Relaxed point defects in Ca2Sc2O5 (Pbam)

Each is one defect in a periodic cell, named by the atoms that it adds and removes. Nearby atoms may have rearranged, and its site needn't be the most stable one. Unless it was free, the lattice is the bulk crystal's, which may come from another functional.

One interstitial H atom (Ca24HO60Sc24, charge +1), loosely relaxed in r2SCAN:
109
Lattice="0 0 9.4236 10.5881 0 0 0 13.4583 0" pbc="T T T"
O 6.708 1.059 0.002
Sc 5.52 2.927 0.005
O 4.139 4.536 0
Ca 7.918 5.014 0.001
O 1.416 5.641 0.015
O 9.179 7.788 0.001
O 6.432 8.892 0.001
Sc 10.388 9.65 0.002
O 1.149 11.316 0.026
Ca 7.962 11.72 0.003
O 3.845 12.413 0.03
Ca 5.3 -0.001 1.571
O 1.503 0.53 1.571
H 1.212 1.498 1.57
Sc 8.154 1.619 1.571
O 4.358 2.041 1.57
O 1.478 3.123 1.571
O 6.839 3.467 1.571
O 9.656 4.668 1.572
Sc 2.861 5.104 1.57
O 6.962 6.452 1.572
Ca 0.003 6.719 1.571
O 3.632 6.986 1.571
Sc 7.742 8.353 1.572
O 0.946 8.777 1.57
O 3.72 10.002 1.571
O 9.049 10.189 1.571
O 6.218 11.397 1.572
Sc 2.502 11.691 1.571
O 8.917 13.167 1.571
O 6.708 1.06 3.14
O 9.453 2.138 3.145
Sc 5.52 2.928 3.136
O 4.139 4.537 3.141
Ca 7.918 5.014 3.142
O 1.416 5.64 3.127
Ca 5.302 6.717 3.147
O 9.179 7.787 3.14
O 6.432 8.892 3.142
Sc 10.388 9.65 3.139
O 1.149 11.316 3.116
Ca 7.962 11.72 3.14
O 3.845 12.413 3.113
Ca 2.691 1.776 3.234
Sc 0.179 3.781 3.153
Ca 2.676 8.43 3.151
Sc 5.114 10.513 3.157
Ca 10.538 13.406 3.193
O 1.666 0.279 4.701
Sc 8.138 1.636 4.717
O 4.379 2.046 4.73
O 1.546 3.26 4.718
O 6.842 3.469 4.707
O 9.656 4.673 4.71
Sc 2.853 5.093 4.714
O 6.965 6.455 4.714
Ca 0.004 6.725 4.711
O 3.628 6.998 4.709
Sc 7.743 8.356 4.716
O 0.941 8.78 4.706
O 3.754 9.995 4.705
O 9.054 10.194 4.708
O 6.22 11.403 4.704
Sc 2.44 11.831 4.714
O 8.898 13.175 4.728
Ca 5.304 13.457 4.713
Ca 10.582 0.015 6.283
O 6.707 1.062 6.283
Ca 2.621 1.714 6.282
O 9.446 2.163 6.283
Sc 5.504 2.941 6.283
Sc 0.203 3.795 6.284
O 4.154 4.564 6.283
Ca 7.919 5.007 6.283
O 1.413 5.667 6.283
Ca 5.297 6.728 6.283
O 9.18 7.788 6.283
Ca 2.675 8.445 6.283
O 6.442 8.905 6.283
Sc 10.392 9.66 6.283
Sc 5.085 10.522 6.283
O 1.137 11.302 6.283
Ca 7.964 11.722 6.284
O 3.877 12.401 6.283
Sc 8.138 1.636 7.849
O 4.379 2.045 7.834
O 1.546 3.26 7.848
Sc 7.742 8.356 7.85
O 8.898 13.175 7.839
O 1.666 0.279 7.863
O 6.842 3.47 7.858
O 9.656 4.673 7.857
Sc 2.853 5.093 7.851
O 6.965 6.455 7.852
Ca 0.004 6.726 7.854
O 3.628 6.998 7.855
O 0.941 8.78 7.858
O 3.754 9.995 7.861
O 9.054 10.194 7.858
O 6.22 11.404 7.863
Sc 2.44 11.832 7.852
Ca 5.304 13.456 7.853
Ca 2.691 1.776 9.331
O 9.453 2.138 9.42
Sc 0.178 3.781 9.414
Ca 5.302 6.717 9.419
Ca 2.676 8.43 9.414
Sc 5.114 10.513 9.409
Ca 10.539 13.406 9.374

One interstitial H atom (Ca24HO60Sc24, atomic moments summing to 0.6 μB), loosely relaxed in r2SCAN:
109
Lattice="0 0 9.4236 10.5881 0 0 0 13.4583 0" pbc="T T T"
O 6.682 1.038 0
Ca 2.53 1.736 -0.001
O 9.237 2.333 0
Sc 5.458 2.927 0
Sc 0.303 3.908 0
O 4.181 4.585 -0.001
Ca 7.947 4.954 0
O 1.467 5.712 0
Ca 5.335 6.732 -0.001
O 9.208 7.809 -0.001
Ca 2.702 8.453 -0.001
O 6.471 8.906 0
Sc 10.407 9.644 -0.001
Sc 5.119 10.525 0
O 1.205 11.237 -0.001
Ca 7.962 11.741 0
O 3.899 12.367 -0.001
Ca 0.064 13.247 -0.001
O 1.691 0.239 1.58
Sc 8.068 1.601 1.614
O 4.346 2.058 1.577
O 1.601 3.335 1.625
O 6.818 3.457 1.577
O 9.686 4.707 1.584
Sc 2.896 5.12 1.583
O 7.002 6.453 1.567
Ca 0.019 6.747 1.579
O 3.673 7.023 1.572
Sc 7.763 8.363 1.571
O 0.964 8.783 1.575
O 3.788 9.989 1.577
O 9.078 10.215 1.566
O 6.247 11.426 1.575
Sc 2.476 11.799 1.582
O 8.941 13.205 1.556
Ca 5.259 13.457 1.567
Ca 0.014 0.027 3.136
O 6.701 1.051 3.144
Ca 2.623 1.733 3.138
O 9.434 2.187 3.125
Sc 5.482 2.945 3.143
Sc 0.221 3.827 3.143
O 4.188 4.589 3.149
Ca 7.929 4.996 3.139
Ca 5.332 6.741 3.142
O 9.198 7.81 3.14
Ca 2.701 8.446 3.144
O 6.468 8.905 3.14
Sc 10.417 9.67 3.141
Sc 5.124 10.529 3.145
O 1.156 11.298 3.142
Ca 7.992 11.746 3.141
O 3.893 12.388 3.147
O 1.445 5.712 3.152
Ca 5.297 -0.001 4.711
O 1.675 0.285 4.711
Sc 8.166 1.656 4.711
O 4.357 2.051 4.71
O 1.553 3.28 4.711
O 6.841 3.458 4.711
O 9.666 4.696 4.712
Sc 2.872 5.125 4.711
O 6.998 6.46 4.712
Ca 0.013 6.744 4.711
O 3.668 7.018 4.711
Sc 7.765 8.371 4.712
O 0.96 8.788 4.711
O 3.78 9.997 4.712
O 9.073 10.209 4.712
O 6.257 11.42 4.712
Sc 2.447 11.833 4.712
O 8.936 13.206 4.712
Ca 0.014 0.027 6.287
O 6.701 1.051 6.279
Ca 2.623 1.734 6.284
O 9.434 2.188 6.299
Sc 5.482 2.945 6.28
Sc 0.221 3.827 6.281
O 4.187 4.588 6.273
Ca 7.929 4.996 6.285
O 1.445 5.711 6.271
Ca 5.333 6.741 6.281
O 9.198 7.81 6.283
Ca 2.701 8.446 6.279
O 6.468 8.904 6.284
Sc 10.417 9.67 6.28
Sc 5.123 10.529 6.278
O 1.156 11.298 6.28
Ca 7.992 11.746 6.283
O 3.893 12.388 6.276
O 1.691 0.24 7.841
Sc 8.068 1.601 7.808
O 4.347 2.058 7.845
O 1.602 3.335 7.798
O 6.819 3.457 7.845
O 9.686 4.706 7.841
Sc 2.896 5.12 7.839
Ca 0.019 6.747 7.844
O 3.673 7.023 7.85
O 0.964 8.782 7.847
O 3.788 9.988 7.847
O 6.247 11.426 7.85
Sc 2.476 11.8 7.84
O 7.002 6.453 7.857
Sc 7.763 8.363 7.852
O 9.078 10.215 7.857
O 8.941 13.205 7.867
Ca 5.26 13.457 7.856
H 10.27 1.981 9.423

One interstitial H atom (Ca48HO120Sc48, charge -1), relaxed in r2SCAN:
217
Lattice="10.5881 0 9.4236 -10.5881 0 9.4236 0 -13.4583 9.4236" pbc="T T T"
Sc -0.201 -3.792 3.146
O 1.135 -2.174 3.145
O 0.932 -4.679 4.711
O -1.543 -3.258 4.713
Sc 2.43 -1.632 4.709
O -1.671 -0.265 4.701
Ca 5.278 -0.002 4.704
O -1.418 -5.661 6.283
Ca 2.668 -5.02 6.279
Sc -0.203 -3.801 6.288
O 1.13 -2.164 6.281
Ca -2.623 -1.719 6.281
O 3.862 -1.067 6.276
Ca -0.012 0.001 6.276
O -0.922 -8.762 7.806
O 3.637 -6.437 7.847
Ca 5.254 -0.001 7.845
Ca 0.005 -6.739 7.865
Sc -2.85 -5.116 7.859
O 0.936 -4.677 7.854
O 3.75 -3.46 7.852
O -1.54 -3.259 7.854
O -4.357 -2.052 7.85
O 6.224 -2.038 7.851
Sc 2.425 -1.637 7.851
O -1.675 -0.274 7.852
Ca -5.312 -0.007 7.853
H 0.548 -11.573 9.421
O -1.612 -10.91 9.424
Sc 0.179 -9.782 9.42
Ca -2.645 -8.59 9.424
O 1.44 -7.78 9.422
Ca 5.286 -6.724 9.424
O -1.407 -5.649 9.426
Ca 2.674 -5.016 9.422
O -4.15 -4.579 9.426
O 6.43 -4.555 9.425
Sc -0.204 -3.8 9.427
Sc -5.486 -2.947 9.423
Sc 5.089 -2.926 9.422
O 1.13 -2.161 9.423
Ca -2.625 -1.724 9.426
Ca 7.958 -1.685 9.424
O -6.696 -1.096 9.423
O 3.858 -1.066 9.422
Ca -0.014 -0.001 9.424
O 1.716 -13.238 11.034
Sc -2.515 -11.799 10.996
O -3.846 -9.976 11.025
O -0.923 -8.761 11.038
Sc 2.844 -8.358 10.991
O -3.614 -7.02 10.993
Ca 0.006 -6.739 10.983
O -6.956 -6.466 10.989
O 3.637 -6.437 10.999
Sc -2.85 -5.116 10.994
Sc 7.727 -5.087 10.996
O 0.937 -4.676 10.997
O -6.82 -3.493 10.999
O 3.75 -3.46 10.992
O -1.54 -3.259 10.998
O 9.049 -3.244 10.993
O -4.357 -2.052 10.997
O 6.225 -2.038 10.994
Sc -8.134 -1.661 11.003
Sc 2.426 -1.638 10.995
O -1.675 -0.275 10.998
O 8.924 -0.228 10.97
Ca -5.312 -0.007 10.992
Ca 5.255 -0.001 10.997
O 1.588 -10.119 11.086
Ca -0.004 -13.424 12.547
O -3.915 -12.4 12.575
Ca 2.607 -11.716 12.558
O -1.171 -11.269 12.558
Sc -5.133 -10.525 12.575
Sc 5.477 -10.525 12.563
Sc 0.195 -9.632 12.564
O -6.462 -8.896 12.562
O 4.159 -8.883 12.575
Ca -2.682 -8.462 12.565
O 1.419 -7.741 12.588
Ca -5.292 -6.741 12.559
Ca 5.289 -6.726 12.567
O -1.417 -5.661 12.569
O 9.163 -5.656 12.563
Ca -7.916 -5.02 12.562
Ca 2.669 -5.02 12.566
O -4.152 -4.571 12.566
O 6.431 -4.559 12.565
Sc -0.203 -3.801 12.564
Sc -5.491 -2.941 12.568
Sc 5.09 -2.93 12.563
O 1.13 -2.164 12.566
Ca -2.624 -1.72 12.57
Ca 7.968 -1.699 12.558
O -6.701 -1.09 12.572
O 3.863 -1.067 12.567
Ca -0.012 -0.001 12.571
O 1.654 -13.182 14.134
Sc -2.455 -11.817 14.132
O -6.254 -11.416 14.149
O 4.333 -11.415 14.123
O -3.772 -9.995 14.14
O 6.815 -9.995 14.133
Sc -7.746 -8.352 14.134
Sc 2.842 -8.351 14.133
O -3.63 -7.001 14.137
O 6.958 -7.002 14.137
Ca -0.015 -6.72 14.139
Ca 10.573 -6.721 14.135
O -6.954 -6.45 14.125
O 3.635 -6.45 14.145
Sc -2.858 -5.093 14.137
Sc 7.729 -5.093 14.138
O 0.933 -4.679 14.14
O -6.835 -3.473 14.138
O 3.754 -3.473 14.131
O -1.543 -3.258 14.138
O -4.356 -2.047 14.14
O 6.232 -2.047 14.129
Sc 2.431 -1.633 14.136
O -1.671 -0.266 14.147
Ca 5.28 -0.002 14.139
O 1.527 -10.181 14.158
O -0.952 -8.763 14.157
O -3.887 -12.403 15.708
O 6.672 -12.4 15.695
Ca -7.98 -11.718 15.71
Ca 2.591 -11.729 15.7
O -1.157 -11.289 15.707
Sc -5.111 -10.526 15.712
Sc 5.454 -10.525 15.697
Sc 0.181 -9.65 15.704
O -6.429 -8.883 15.693
O 4.125 -8.896 15.705
Ca -2.693 -8.452 15.708
Ca 7.907 -8.462 15.709
O 1.402 -7.773 15.714
O -9.168 -7.743 15.681
Ca -5.299 -6.725 15.704
Ca 5.296 -6.742 15.714
O -1.425 -5.656 15.713
Ca 2.673 -5.02 15.707
O -4.157 -4.558 15.708
O 6.437 -4.571 15.709
Sc -0.2 -3.792 15.706
Sc -5.498 -2.93 15.704
Sc 5.098 -2.941 15.701
O 1.136 -2.174 15.701
Ca -2.62 -1.7 15.715
O 3.888 -1.089 15.696
O -8.871 -13.238 17.236
O -9 -10.12 17.18
O 6.742 -9.976 17.246
O 1.649 -13.185 17.274
Sc -2.457 -11.827 17.277
Sc 8.073 -11.8 17.276
O -6.234 -11.41 17.273
O 4.312 -11.415 17.271
O 1.514 -10.19 17.28
O -3.766 -9.995 17.279
O -0.958 -8.77 17.281
Sc -7.745 -8.358 17.276
Sc 2.832 -8.359 17.274
O -3.631 -6.996 17.278
O 6.974 -7.02 17.281
Ca -0.019 -6.725 17.279
O 3.632 -6.466 17.282
Sc -2.861 -5.087 17.277
O 0.933 -4.686 17.277
O 3.769 -3.492 17.271
O -1.539 -3.244 17.281
Sc 2.455 -1.66 17.267
O -1.664 -0.229 17.3
O -3.889 -12.406 18.848
O 6.628 -12.423 18.846
Ca -8.013 -11.744 18.847
Ca 2.585 -11.732 18.847
O -1.157 -11.292 18.848
Sc -5.12 -10.532 18.849
Sc 5.441 -10.536 18.848
Sc 0.176 -9.654 18.844
O -6.429 -8.887 18.846
O 4.115 -8.909 18.845
Ca -2.698 -8.456 18.848
O 1.396 -7.779 18.847
Ca 5.314 -6.772 18.849
O -1.424 -5.655 18.849
Ca 2.679 -5.024 18.846
Sc -0.201 -3.801 18.85
O 1.165 -2.199 18.846
Ca 0.054 -0.084 18.847
O 1.649 -13.186 20.42
Sc -2.457 -11.828 20.421
O -6.234 -11.41 20.424
O 4.313 -11.414 20.425
O 1.514 -10.191 20.411
O -3.766 -9.995 20.418
O -0.958 -8.771 20.411
Sc 2.832 -8.36 20.417
O -3.631 -6.996 20.418
Ca -0.019 -6.725 20.42
O 0.933 -4.686 20.421
O -3.888 -12.404 21.988
Ca 2.592 -11.73 21.993
O -1.157 -11.289 21.99
Sc 0.181 -9.651 21.985
Ca -2.693 -8.452 21.989
O 1.403 -7.774 21.98
O 1.528 -10.181 23.532
O -0.952 -8.764 23.534
O 1.655 -13.182 23.559
Sc -2.455 -11.818 23.564
Ca -0.004 -13.425 25.147
O -1.171 -11.269 25.138
Sc 0.195 -9.633 25.124
